Relaxed surfaces of Pd3AgS4 (P2/m)

Miller indices refer to the conventional cell with roughly a = 6.4 Å, b = 6.8 Å, c = 6.7 Å, beta = 91.2°. A slab's termination, or an adsorbate's site, needn't be the most stable one. Unless it was free, the lattice is the bulk crystal's, which may come from another functional.

A (001) slab with H added as an adsorbate (8 Ag, 1 H, 24 Pd and 32 S atoms), relaxed in r2SCAN with the first 33 atoms held:
65
Lattice="6.4459 0 0 0 13.5692 0 0 0 27.7631" pbc="T T F"
Ag 6.136 6.932 6.843
Ag 6.136 13.422 6.843
Pd 5.812 3.392 7.019
S 1.056 1.859 7.172
S 1.056 4.926 7.172
S 1.101 9.128 7.291
S 1.101 11.226 7.291
Pd 2.827 3.392 7.729
Pd 3.136 10.177 7.733
S 4.341 1.653 7.961
S 4.341 5.132 7.961
S 4.505 8.375 8.076
S 4.505 11.979 8.076
Pd 3.191 6.802 9.209
Pd 3.191 13.552 9.209
Pd 6.352 1.737 9.295
Pd 6.352 5.047 9.295
Pd 0.023 8.677 9.354
Pd 0.023 11.677 9.354
S 1.934 1.552 10.439
S 1.934 5.232 10.439
S 2.066 8.391 10.492
S 2.066 11.962 10.492
Pd 3.359 3.392 10.838
Pd 3.512 10.177 10.927
S 5.124 1.887 11.276
S 5.124 4.898 11.276
S 5.258 8.656 11.356
S 5.258 11.698 11.356
Ag 1.587 6.803 12.389
Ag 1.587 13.55 12.389
Pd 6.308 3.392 12.589
Pd 6.438 10.177 12.674
Ag 4.683 0.028 12.837
Ag 4.719 6.778 12.908
S 1.041 1.875 13.917
S 1.169 11.682 13.944
S 1.004 4.908 13.969
S 1.138 8.665 14.056
Pd 2.777 3.4 14.376
Pd 2.909 10.179 14.434
S 4.239 1.613 14.764
S 4.254 5.156 14.838
S 4.33 12.023 14.759
S 4.354 8.379 14.901
Pd 6.276 1.827 15.929
Pd 6.352 11.822 15.879
Pd 3.108 0.013 16.041
Pd 6.263 4.7 16.027
Pd 3.108 6.798 16.135
Pd 6.393 8.66 16.098
S 1.935 11.863 17.142
S 1.782 1.529 17.232
S 1.885 5.069 17.175
S 1.92 8.423 17.415
Pd 3.238 3.254 17.649
Pd 3.446 10.193 17.586
Ag 5.415 6.637 17.66
S 5.211 2.09 17.99
S 5.156 11.862 17.954
S 5.286 4.206 18.185
Pd 0.479 10.423 18.335
H 1.517 5.574 18.376
S 5.221 8.879 18.385
Ag 0.486 13.495 18.695

A (001) slab with H added as an adsorbate (8 Ag, 1 H, 24 Pd and 32 S atoms), relaxed in r2SCAN with the first 33 atoms held:
65
Lattice="6.4459 0 0 0 13.5692 0 0 0 27.7631" pbc="T T F"
Ag 6.136 6.932 6.843
Ag 6.136 13.422 6.843
Pd 5.812 3.392 7.019
S 1.056 1.859 7.172
S 1.056 4.926 7.172
S 1.101 9.128 7.291
S 1.101 11.226 7.291
Pd 2.827 3.392 7.729
Pd 3.136 10.177 7.733
S 4.341 1.653 7.961
S 4.341 5.132 7.961
S 4.505 8.375 8.076
S 4.505 11.979 8.076
Pd 3.191 6.802 9.209
Pd 3.191 13.552 9.209
Pd 6.352 1.737 9.295
Pd 6.352 5.047 9.295
Pd 0.023 8.677 9.354
Pd 0.023 11.677 9.354
S 1.934 1.552 10.439
S 1.934 5.232 10.439
S 2.066 8.391 10.492
S 2.066 11.962 10.492
Pd 3.359 3.392 10.838
Pd 3.512 10.177 10.927
S 5.124 1.887 11.276
S 5.124 4.898 11.276
S 5.258 8.656 11.356
S 5.258 11.698 11.356
Ag 1.587 6.803 12.389
Ag 1.587 13.55 12.389
Pd 6.308 3.392 12.589
Pd 6.438 10.177 12.674
Ag 4.706 6.802 12.849
Ag 4.724 0.028 12.876
S 1.058 1.879 13.913
S 1.034 4.895 13.899
S 1.171 8.663 14.021
S 1.175 11.686 13.977
Pd 2.805 3.403 14.302
Pd 2.932 10.186 14.444
S 4.178 5.232 14.671
S 4.287 1.635 14.772
S 4.35 12.039 14.813
S 4.364 8.353 14.874
Pd 6.182 5.035 15.832
Pd 6.33 1.924 15.924
Pd 6.384 11.883 15.941
Pd 3.137 0.068 16.049
Pd 6.391 8.522 16.026
Pd 3.1 6.774 16.128
S 1.895 1.696 17.193
S 1.67 5.175 17.184
S 1.96 11.976 17.267
S 1.94 8.436 17.398
Pd 3.294 3.539 17.526
Pd 3.478 10.209 17.57
S 4.728 5.368 17.668
S 5.158 2.175 18.002
S 5.223 11.761 18.048
S 5.269 8.747 18.142
Pd 0.501 10.278 18.233
Ag 0.288 0.159 18.402
H 5.998 3.087 18.536
Ag 0.245 6.668 18.597

A (001) slab (8 Ag, 24 Pd and 32 S atoms), relaxed in r2SCAN with the first 33 atoms held:
64
Lattice="6.4459 0 0 0 13.5692 0 0 0 27.7631" pbc="T T F"
Ag 6.136 6.932 6.843
Ag 6.136 13.422 6.843
Pd 5.812 3.392 7.019
S 1.056 1.859 7.172
S 1.056 4.926 7.172
S 1.101 9.128 7.291
S 1.101 11.226 7.291
Pd 2.827 3.392 7.729
Pd 3.136 10.177 7.733
S 4.341 1.653 7.961
S 4.341 5.132 7.961
S 4.505 8.375 8.076
S 4.505 11.979 8.076
Pd 3.191 6.802 9.209
Pd 3.191 13.552 9.209
Pd 6.352 1.737 9.295
Pd 6.352 5.047 9.295
Pd 0.023 8.677 9.354
Pd 0.023 11.677 9.354
S 1.934 1.552 10.439
S 1.934 5.232 10.439
S 2.066 8.391 10.492
S 2.066 11.962 10.492
Pd 3.359 3.392 10.838
Pd 3.512 10.177 10.927
S 5.124 1.887 11.276
S 5.124 4.898 11.276
S 5.258 8.656 11.356
S 5.258 11.698 11.356
Ag 1.587 6.803 12.389
Ag 1.587 13.55 12.389
Pd 6.308 3.392 12.589
Pd 6.438 10.177 12.674
Ag 4.71 0.018 12.872
Ag 4.713 6.77 12.916
S 1.045 1.878 13.894
S 1.022 4.923 13.944
S 1.232 8.684 13.926
S 1.168 11.692 13.992
Pd 2.775 3.403 14.363
Pd 2.958 10.194 14.386
S 4.217 1.61 14.754
S 4.225 5.18 14.83
S 4.357 12.019 14.826
S 4.394 8.382 14.864
Pd 6.26 1.889 15.883
Pd 0.056 8.696 15.883
Pd 3.076 0.008 16.032
Pd 6.291 4.851 15.989
Pd 6.371 11.778 15.987
Pd 3.106 6.777 16.143
S 1.772 1.597 17.159
S 1.78 5.223 17.28
S 1.917 8.489 17.279
S 1.926 11.926 17.289
Pd 3.16 3.397 17.489
Ag 5.555 6.863 17.666
Pd 3.415 10.178 17.712
S 5.157 2.26 17.924
S 5.208 4.361 18.073
S 5.24 11.674 18.103
Pd 0.334 9.999 18.284
Ag 0.168 0.128 18.432
S 4.949 8.801 18.9

A (001) slab with S added as an adsorbate (8 Ag, 24 Pd and 33 S atoms), relaxed in r2SCAN with the first 33 atoms held:
65
Lattice="6.4459 0 0 0 13.5692 0 0 0 27.7631" pbc="T T F"
Ag 6.136 6.932 6.843
Ag 6.136 13.422 6.843
Pd 5.812 3.392 7.019
S 1.056 1.859 7.172
S 1.056 4.926 7.172
S 1.101 9.128 7.291
S 1.101 11.226 7.291
Pd 2.827 3.392 7.729
Pd 3.136 10.177 7.733
S 4.341 1.653 7.961
S 4.341 5.132 7.961
S 4.505 8.375 8.076
S 4.505 11.979 8.076
Pd 3.191 6.802 9.209
Pd 3.191 13.552 9.209
Pd 6.352 1.737 9.295
Pd 6.352 5.047 9.295
Pd 0.023 8.677 9.354
Pd 0.023 11.677 9.354
S 1.934 1.552 10.439
S 1.934 5.232 10.439
S 2.066 8.391 10.492
S 2.066 11.962 10.492
Pd 3.359 3.392 10.838
Pd 3.512 10.177 10.927
S 5.124 1.887 11.276
S 5.124 4.898 11.276
S 5.258 8.656 11.356
S 5.258 11.698 11.356
Ag 1.587 6.803 12.389
Ag 1.587 13.55 12.389
Pd 6.308 3.392 12.589
Pd 6.438 10.177 12.674
Ag 4.712 0.032 12.865
Ag 4.721 6.761 12.89
S 1.045 1.876 13.914
S 1.036 4.918 13.922
S 1.177 8.672 13.98
S 1.167 11.666 13.993
Pd 2.791 3.405 14.34
Pd 2.94 10.168 14.402
S 4.246 1.633 14.756
S 4.246 5.171 14.801
S 4.376 8.34 14.843
S 4.352 12.016 14.783
Pd 6.271 1.869 15.924
Pd 6.286 4.857 15.942
Pd 3.081 0.02 15.994
Pd 6.407 8.661 15.967
Pd 6.365 11.793 15.969
Pd 3.119 6.755 16.087
S 1.772 1.563 17.212
S 1.801 5.187 17.227
S 2.031 8.527 17.21
S 1.923 11.968 17.182
Pd 3.171 3.354 17.546
Pd 3.503 10.301 17.554
S 4.99 12.073 17.939
S 5.196 2.257 17.974
S 5.225 4.34 17.999
S 5.273 8.737 18.065
Ag 0.147 6.69 18.355
Pd 0.773 9.782 18.705
Ag 0.899 0.05 18.965
S 6.074 11.563 19.652

A (001) slab with S added as an adsorbate (8 Ag, 24 Pd and 33 S atoms), relaxed in r2SCAN with the first 33 atoms held:
65
Lattice="6.4459 0 0 0 13.5692 0 0 0 27.7631" pbc="T T F"
Ag 6.136 6.932 6.843
Ag 6.136 13.422 6.843
Pd 5.812 3.392 7.019
S 1.056 1.859 7.172
S 1.056 4.926 7.172
S 1.101 9.128 7.291
S 1.101 11.226 7.291
Pd 2.827 3.392 7.729
Pd 3.136 10.177 7.733
S 4.341 1.653 7.961
S 4.341 5.132 7.961
S 4.505 8.375 8.076
S 4.505 11.979 8.076
Pd 3.191 6.802 9.209
Pd 3.191 13.552 9.209
Pd 6.352 1.737 9.295
Pd 6.352 5.047 9.295
Pd 0.023 8.677 9.354
Pd 0.023 11.677 9.354
S 1.934 1.552 10.439
S 1.934 5.232 10.439
S 2.066 8.391 10.492
S 2.066 11.962 10.492
Pd 3.359 3.392 10.838
Pd 3.512 10.177 10.927
S 5.124 1.887 11.276
S 5.124 4.898 11.276
S 5.258 8.656 11.356
S 5.258 11.698 11.356
Ag 1.587 6.803 12.389
Ag 1.587 13.55 12.389
Pd 6.308 3.392 12.589
Pd 6.438 10.177 12.674
Ag 4.712 0.011 12.868
Ag 4.721 6.765 12.896
S 1.044 1.869 13.892
S 1.039 4.915 13.913
S 1.168 8.677 14.003
S 1.182 11.681 13.988
Pd 2.788 3.394 14.318
Pd 2.941 10.17 14.396
S 4.218 1.602 14.743
S 4.242 5.16 14.782
S 4.355 8.338 14.848
S 4.376 12.002 14.831
Pd 6.266 1.858 15.874
Pd 6.283 4.836 15.922
Pd 6.39 8.593 16.009
Pd 6.387 11.723 15.995
Pd 3.101 0.02 16.08
Pd 3.087 6.747 16.067
S 1.751 1.575 17.178
S 1.798 5.163 17.192
S 2.015 11.857 17.181
S 1.924 8.377 17.304
Pd 3.153 3.348 17.509
Pd 3.465 10.097 17.5
S 5.153 2.223 17.914
S 5.223 4.332 17.998
S 5.154 11.691 17.987
S 5.201 8.614 18.079
Ag 0.109 6.605 18.347
Pd 0.196 10.21 18.842
Ag 0.126 0.404 18.879
S 1.608 12.037 19.254

A (001) slab (8 Ag, 24 Pd and 32 S atoms), relaxed in r2SCAN with the first 33 atoms held:
64
Lattice="6.4459 0 0 0 13.5692 0 0 0 27.7631" pbc="T T F"
Ag 6.136 6.932 6.843
Ag 6.136 13.422 6.843
Pd 5.812 3.392 7.019
S 1.056 1.859 7.172
S 1.056 4.926 7.172
S 1.101 9.128 7.291
S 1.101 11.226 7.291
Pd 2.827 3.392 7.729
Pd 3.136 10.177 7.733
S 4.341 1.653 7.961
S 4.341 5.132 7.961
S 4.505 8.375 8.076
S 4.505 11.979 8.076
Pd 3.191 6.802 9.209
Pd 3.191 13.552 9.209
Pd 6.352 1.737 9.295
Pd 6.352 5.047 9.295
Pd 0.023 8.677 9.354
Pd 0.023 11.677 9.354
S 1.934 1.552 10.439
S 1.934 5.232 10.439
S 2.066 8.391 10.492
S 2.066 11.962 10.492
Pd 3.359 3.392 10.838
Pd 3.512 10.177 10.927
S 5.124 1.887 11.276
S 5.124 4.898 11.276
S 5.258 8.656 11.356
S 5.258 11.698 11.356
Ag 1.587 6.803 12.389
Ag 1.587 13.55 12.389
Pd 6.308 3.392 12.589
Pd 6.438 10.177 12.674
Ag 4.714 0.019 12.874
Ag 4.715 6.766 12.876
S 1.044 1.871 13.907
S 1.044 4.914 13.906
S 1.175 8.67 13.989
S 1.178 11.682 13.985
Pd 2.789 3.392 14.335
Pd 2.941 10.176 14.423
S 4.234 1.606 14.769
S 4.236 5.177 14.771
S 4.367 8.337 14.826
S 4.366 12.016 14.821
Pd 6.277 1.89 15.907
Pd 6.279 4.887 15.909
Pd 6.394 8.52 15.972
Pd 6.394 11.829 15.964
Pd 3.108 0.016 16.051
Pd 3.109 6.766 16.054
S 1.794 1.589 17.184
S 1.797 5.19 17.185
S 1.957 8.431 17.308
S 1.961 11.913 17.297
Pd 3.166 3.389 17.528
Pd 3.472 10.173 17.537
S 5.203 2.343 17.972
S 5.199 4.441 17.973
S 5.248 8.644 18.095
S 5.244 11.71 18.084
Pd 0.489 10.181 18.245
Ag 0.163 0.144 18.419
Ag 0.165 6.634 18.418
